Relaxed surfaces of WNiO4 (P-421m)

Miller indices refer to the conventional cell with roughly a = 4.6 Å, c = 6.2 Å. A slab's termination, or an adsorbate's site, needn't be the most stable one. Unless it was free, the lattice is the bulk crystal's, which may come from another functional.

A (110) slab with OH added as an adsorbate (1 H, 12 Ni, 49 O and 12 W atoms, net moment 1 μB), relaxed in r2SCAN+U with the first 24 atoms held:
74
Lattice="6.5307 0 0 0 12.1574 0 0 0 23.9814" pbc="T T F"
O 1.63 3.886 6.064
O 1.63 9.964 6.065
O 1.629 0.647 6.297
O 1.629 6.726 6.296
W 1.632 5.198 7.218
W 1.631 11.277 7.219
O 3.657 2.096 7.312
O 6.134 2.096 7.315
O 3.667 5.398 7.276
O 6.123 5.398 7.277
O 3.658 8.173 7.309
O 6.136 8.176 7.318
O 3.668 11.477 7.274
O 6.124 11.477 7.279
Ni 4.895 3.766 7.438
Ni 4.896 9.844 7.439
Ni 1.63 2.26 7.453
Ni 1.632 8.338 7.453
W 4.896 0.796 7.656
W 4.898 6.875 7.656
O 1.63 3.999 8.707
O 1.633 10.078 8.708
O 1.631 0.654 8.898
O 1.631 6.734 8.897
O 4.902 0.733 9.44
O 4.899 3.868 9.405
O 4.897 6.803 9.444
O 4.902 10.046 9.441
W 1.639 0.993 10.718
O 0.332 2.253 10.743
O 2.941 2.256 10.733
Ni 1.632 3.921 10.731
W 4.894 5.07 10.719
O 0.2 5.464 10.749
O 3.057 5.465 10.737
W 1.632 7.06 10.731
Ni 4.897 8.402 10.714
Ni 1.64 10.038 10.715
Ni 4.903 2.211 10.838
O 0.334 8.316 10.764
O 2.93 8.315 10.752
O 0.231 11.56 10.774
O 3.042 11.565 10.759
W 4.902 11.226 10.857
O 4.888 6.82 12.027
O 4.893 0.631 12.122
O 4.877 3.896 12.064
O 4.883 9.918 12.085
O 1.654 0.692 12.601
O 1.638 6.669 12.622
O 1.643 3.883 12.78
O 1.671 10.063 12.758
W 4.898 6.911 13.807
O 6.163 2.204 13.913
Ni 1.603 2.281 13.897
Ni 4.901 3.805 14
Ni 4.886 9.899 14.037
W 4.867 0.877 14.085
O 3.598 2.191 14.056
Ni 1.638 8.35 14.059
O 6.177 11.429 14.067
W 1.635 5.264 14.236
O 3.665 5.426 14.204
O 6.132 5.43 14.18
O 3.649 8.19 14.179
O 6.15 8.187 14.16
W 1.591 11.302 14.161
O 3.632 11.506 14.159
O 1.567 0.808 15.038
O 1.603 3.846 15.284
O 1.627 6.712 15.256
O 1.636 10.045 15.382
O 5.125 0.82 15.956
H 6.029 0.831 16.295

A (110) slab with O added as an adsorbate (12 Ni, 49 O and 12 W atoms), relaxed in r2SCAN+U with the first 24 atoms held:
73
Lattice="6.5307 0 0 0 12.1574 0 0 0 23.9814" pbc="T T F"
O 1.63 3.886 6.064
O 1.63 9.964 6.065
O 1.629 0.647 6.297
O 1.629 6.726 6.296
W 1.632 5.198 7.218
W 1.631 11.277 7.219
O 3.657 2.096 7.312
O 6.134 2.096 7.315
O 3.667 5.398 7.276
O 6.123 5.398 7.277
O 3.658 8.173 7.309
O 6.136 8.176 7.318
O 3.668 11.477 7.274
O 6.124 11.477 7.279
Ni 4.895 3.766 7.438
Ni 4.896 9.844 7.439
Ni 1.63 2.26 7.453
Ni 1.632 8.338 7.453
W 4.896 0.796 7.656
W 4.898 6.875 7.656
O 1.63 3.999 8.707
O 1.633 10.078 8.708
O 1.631 0.654 8.898
O 1.631 6.734 8.897
O 4.894 0.725 9.443
O 4.894 4.007 9.445
O 4.894 6.819 9.433
O 4.894 9.961 9.412
W 1.63 0.997 10.715
O 0.332 2.248 10.727
O 2.928 2.248 10.728
Ni 4.895 2.368 10.681
Ni 1.629 3.95 10.704
W 1.63 7.028 10.713
Ni 1.63 9.989 10.747
W 4.895 11.158 10.73
O 0.27 5.438 10.77
O 2.988 5.438 10.771
O 0.334 8.304 10.773
O 2.926 8.304 10.775
O 0.211 11.546 10.762
O 3.048 11.547 10.764
W 4.895 5.192 10.922
Ni 4.896 8.287 10.854
O 4.896 0.757 12.006
O 4.895 6.687 12.042
O 4.895 3.834 12.097
O 4.896 9.988 12.074
O 1.628 0.676 12.63
O 1.629 6.693 12.628
O 1.629 3.888 12.744
O 1.629 10 12.837
W 4.896 0.851 13.784
Ni 1.63 2.298 13.952
Ni 4.894 3.843 14.04
O 3.599 8.307 14.026
O 6.19 8.308 14.026
Ni 1.63 8.388 13.967
Ni 4.895 9.879 14.009
O 3.652 2.138 14.131
O 6.138 2.139 14.132
W 1.63 5.325 14.146
O 3.616 5.413 14.14
O 6.173 5.413 14.141
O 3.655 11.537 14.19
O 6.134 11.536 14.191
W 1.63 11.377 14.257
W 4.895 6.968 14.373
O 1.629 6.89 15.102
O 1.629 0.775 15.164
O 1.63 3.878 15.193
O 1.63 10.058 15.396
O 4.895 6.942 16.065

A (110) slab with O2H added as an adsorbate (1 H, 12 Ni, 50 O and 12 W atoms, net moment 1 μB), relaxed in r2SCAN+U with the first 24 atoms held:
75
Lattice="6.5307 0 0 0 12.1574 0 0 0 23.9814" pbc="T T F"
O 1.63 3.886 6.064
O 1.63 9.964 6.065
O 1.629 0.647 6.297
O 1.629 6.726 6.296
W 1.632 5.198 7.218
W 1.631 11.277 7.219
O 3.657 2.096 7.312
O 6.134 2.096 7.315
O 3.667 5.398 7.276
O 6.123 5.398 7.277
O 3.658 8.173 7.309
O 6.136 8.176 7.318
O 3.668 11.477 7.274
O 6.124 11.477 7.279
Ni 4.895 3.766 7.438
Ni 4.896 9.844 7.439
Ni 1.63 2.26 7.453
Ni 1.632 8.338 7.453
W 4.896 0.796 7.656
W 4.898 6.875 7.656
O 1.63 3.999 8.707
O 1.633 10.078 8.708
O 1.631 0.654 8.898
O 1.631 6.734 8.897
O 4.891 0.728 9.443
O 4.891 3.861 9.409
O 4.892 6.803 9.442
O 4.89 10.012 9.422
W 1.628 0.989 10.739
Ni 1.626 3.953 10.734
W 4.894 5.07 10.727
O 0.188 5.485 10.731
O 3.069 5.485 10.74
W 1.629 7.083 10.736
O 0.328 8.343 10.73
O 2.933 8.34 10.735
Ni 4.896 8.383 10.724
Ni 1.632 10.027 10.682
O 0.325 2.249 10.761
O 2.93 2.249 10.769
Ni 4.893 2.232 10.809
W 4.892 11.188 10.809
O 0.205 11.554 10.755
O 3.046 11.553 10.756
O 4.901 6.812 12.032
O 4.884 0.643 12.107
O 4.898 3.887 12.075
O 4.897 9.929 12.09
O 1.62 0.633 12.611
O 1.623 6.733 12.593
O 1.637 10.029 12.721
O 1.62 4.016 12.756
W 4.896 6.892 13.815
W 4.878 0.862 13.982
Ni 1.613 2.286 13.965
Ni 4.899 3.811 14.024
Ni 1.628 8.277 14.024
O 3.626 2.17 14.083
O 6.154 2.159 14.079
Ni 4.879 9.873 14.05
W 1.601 11.212 14.123
O 3.605 11.465 14.138
O 6.189 11.464 14.137
O 3.662 5.419 14.194
O 6.125 5.419 14.203
O 3.647 8.184 14.155
O 6.132 8.191 14.171
W 1.63 5.201 14.256
O 1.642 0.688 15.227
O 1.629 6.712 15.209
O 1.646 9.962 15.334
O 1.634 3.874 15.393
H 2.393 0.74 15.875
O 4.937 0.695 16.053
O 3.831 0.706 16.747

A (110) slab with O2H added as an adsorbate (1 H, 12 Ni, 50 O and 12 W atoms, net moment 1 μB), relaxed in r2SCAN+U with the first 24 atoms held:
75
Lattice="6.5307 0 0 0 12.1574 0 0 0 23.9814" pbc="T T F"
O 1.63 3.886 6.064
O 1.63 9.964 6.065
O 1.629 0.647 6.297
O 1.629 6.726 6.296
W 1.632 5.198 7.218
W 1.631 11.277 7.219
O 3.657 2.096 7.312
O 6.134 2.096 7.315
O 3.667 5.398 7.276
O 6.123 5.398 7.277
O 3.658 8.173 7.309
O 6.136 8.176 7.318
O 3.668 11.477 7.274
O 6.124 11.477 7.279
Ni 4.895 3.766 7.438
Ni 4.896 9.844 7.439
Ni 1.63 2.26 7.453
Ni 1.632 8.338 7.453
W 4.896 0.796 7.656
W 4.898 6.875 7.656
O 1.63 3.999 8.707
O 1.633 10.078 8.708
O 1.631 0.654 8.898
O 1.631 6.734 8.897
O 4.894 0.729 9.443
O 4.894 3.871 9.404
O 4.893 6.802 9.443
O 4.895 9.988 9.409
W 1.63 1.007 10.739
O 0.326 2.267 10.748
O 2.934 2.268 10.749
Ni 1.629 3.956 10.739
W 4.895 5.074 10.73
O 0.19 5.484 10.738
O 3.068 5.484 10.74
W 1.63 7.087 10.738
O 0.326 8.344 10.739
O 2.933 8.344 10.741
Ni 4.895 8.374 10.728
Ni 1.63 10.04 10.732
O 0.197 11.566 10.746
O 3.064 11.566 10.747
Ni 4.895 2.259 10.777
W 4.896 11.176 10.77
O 4.895 6.81 12.033
O 4.896 0.687 12.08
O 4.896 3.889 12.075
O 4.897 9.942 12.073
O 1.631 0.65 12.586
O 1.627 6.728 12.594
O 1.628 3.995 12.778
O 1.629 10.066 12.766
W 4.893 6.888 13.817
W 4.892 0.818 13.905
Ni 1.631 2.272 13.987
Ni 4.896 3.787 14.025
Ni 1.627 8.343 14.027
Ni 4.895 9.855 14.027
O 3.641 2.142 14.103
O 6.153 2.144 14.105
O 3.665 5.413 14.207
O 6.124 5.413 14.208
O 3.652 8.182 14.168
O 6.133 8.181 14.172
W 1.63 11.282 14.231
O 3.648 11.46 14.163
O 6.137 11.469 14.152
W 1.628 5.218 14.261
O 1.624 0.675 15.155
O 1.629 6.736 15.201
O 1.629 3.898 15.41
O 1.623 9.985 15.411
O 4.874 0.91 16.121
O 5.536 12.087 16.751
H 5.523 0.229 17.681

A (110) slab with O2H added as an adsorbate (1 H, 12 Ni, 50 O and 12 W atoms, net moment 0.9 μB), relaxed in r2SCAN+U with the first 24 atoms held:
75
Lattice="6.5307 0 0 0 12.1574 0 0 0 23.9814" pbc="T T F"
O 1.63 3.886 6.064
O 1.63 9.964 6.065
O 1.629 0.647 6.297
O 1.629 6.726 6.296
W 1.632 5.198 7.218
W 1.631 11.277 7.219
O 3.657 2.096 7.312
O 6.134 2.096 7.315
O 3.667 5.398 7.276
O 6.123 5.398 7.277
O 3.658 8.173 7.309
O 6.136 8.176 7.318
O 3.668 11.477 7.274
O 6.124 11.477 7.279
Ni 4.895 3.766 7.438
Ni 4.896 9.844 7.439
Ni 1.63 2.26 7.453
Ni 1.632 8.338 7.453
W 4.896 0.796 7.656
W 4.898 6.875 7.656
O 1.63 3.999 8.707
O 1.633 10.078 8.708
O 1.631 0.654 8.898
O 1.631 6.734 8.897
O 4.895 0.727 9.442
O 4.896 3.87 9.403
O 4.895 6.802 9.442
O 4.896 9.984 9.407
W 1.631 1.006 10.744
O 2.934 2.267 10.749
Ni 1.63 3.957 10.74
W 4.896 5.072 10.732
O 0.19 5.484 10.738
O 3.07 5.483 10.737
W 1.631 7.088 10.74
O 0.327 8.344 10.737
O 2.935 8.344 10.737
Ni 4.896 8.371 10.729
Ni 1.631 10.039 10.735
O 0.196 11.563 10.746
O 3.065 11.563 10.745
O 0.326 2.265 10.751
Ni 4.896 2.26 10.773
W 4.896 11.17 10.767
O 4.895 6.806 12.033
O 4.894 0.689 12.075
O 4.895 3.885 12.075
O 4.895 9.938 12.072
O 1.633 0.646 12.588
O 1.631 6.731 12.59
O 1.632 4.005 12.775
O 1.633 10.055 12.764
W 4.896 6.88 13.817
W 4.897 0.806 13.895
Ni 1.632 2.26 14.012
Ni 4.897 3.779 14.027
Ni 1.631 8.335 14.024
Ni 4.897 9.847 14.027
O 3.647 2.129 14.124
O 6.148 2.13 14.118
O 6.143 11.456 14.15
O 3.668 5.405 14.209
O 6.126 5.405 14.207
O 3.658 8.174 14.172
O 6.136 8.174 14.171
W 1.632 11.27 14.239
O 3.653 11.456 14.158
W 1.631 5.204 14.261
O 1.629 0.641 15.179
O 1.631 6.73 15.193
O 1.631 3.891 15.418
O 1.63 9.964 15.41
O 4.913 0.843 16.149
O 4.944 11.802 16.729
H 4.965 12.014 17.681

A (110) slab (12 Ni, 48 O and 12 W atoms), relaxed in r2SCAN+U with the first 24 atoms held:
72
Lattice="6.5307 0 0 0 12.1574 0 0 0 23.9814" pbc="T T F"
O 1.63 3.886 6.064
O 1.63 9.964 6.065
O 1.629 0.647 6.297
O 1.629 6.726 6.296
W 1.632 5.198 7.218
W 1.631 11.277 7.219
O 3.657 2.096 7.312
O 6.134 2.096 7.315
O 3.667 5.398 7.276
O 6.123 5.398 7.277
O 3.658 8.173 7.309
O 6.136 8.176 7.318
O 3.668 11.477 7.274
O 6.124 11.477 7.279
Ni 4.895 3.766 7.438
Ni 4.896 9.844 7.439
Ni 1.63 2.26 7.453
Ni 1.632 8.338 7.453
W 4.896 0.796 7.656
W 4.898 6.875 7.656
O 1.63 3.999 8.707
O 1.633 10.078 8.708
O 1.631 0.654 8.898
O 1.631 6.734 8.897
O 4.894 0.724 9.443
O 4.895 3.881 9.402
O 4.894 6.803 9.443
O 4.894 9.961 9.402
W 1.63 1.013 10.742
O 0.325 2.27 10.742
O 2.934 2.271 10.742
Ni 4.895 2.285 10.742
Ni 1.63 3.962 10.741
W 4.895 5.076 10.741
O 0.188 5.487 10.741
O 3.071 5.487 10.742
W 1.63 7.092 10.742
O 0.325 8.349 10.741
O 2.935 8.35 10.742
Ni 4.895 8.363 10.742
Ni 1.63 10.041 10.742
W 4.895 11.155 10.743
O 0.188 11.566 10.742
O 3.071 11.566 10.743
O 4.895 0.724 12.04
O 4.895 6.803 12.04
O 4.895 3.881 12.081
O 4.896 9.959 12.082
O 1.63 0.654 12.586
O 1.63 6.734 12.586
O 1.63 4 12.776
O 1.63 10.077 12.776
W 4.896 0.796 13.827
W 4.895 6.875 13.828
Ni 1.63 2.259 14.032
Ni 4.895 3.765 14.045
Ni 1.63 8.338 14.031
Ni 4.895 9.844 14.046
O 3.657 2.095 14.171
O 6.135 2.095 14.169
O 3.667 5.398 14.207
O 6.124 5.397 14.207
O 3.657 8.174 14.17
O 6.134 8.174 14.171
O 3.667 11.476 14.207
O 6.123 11.477 14.207
W 1.63 5.197 14.265
W 1.63 11.277 14.265
O 1.63 0.647 15.187
O 1.63 6.726 15.186
O 1.63 3.885 15.42
O 1.63 9.964 15.419
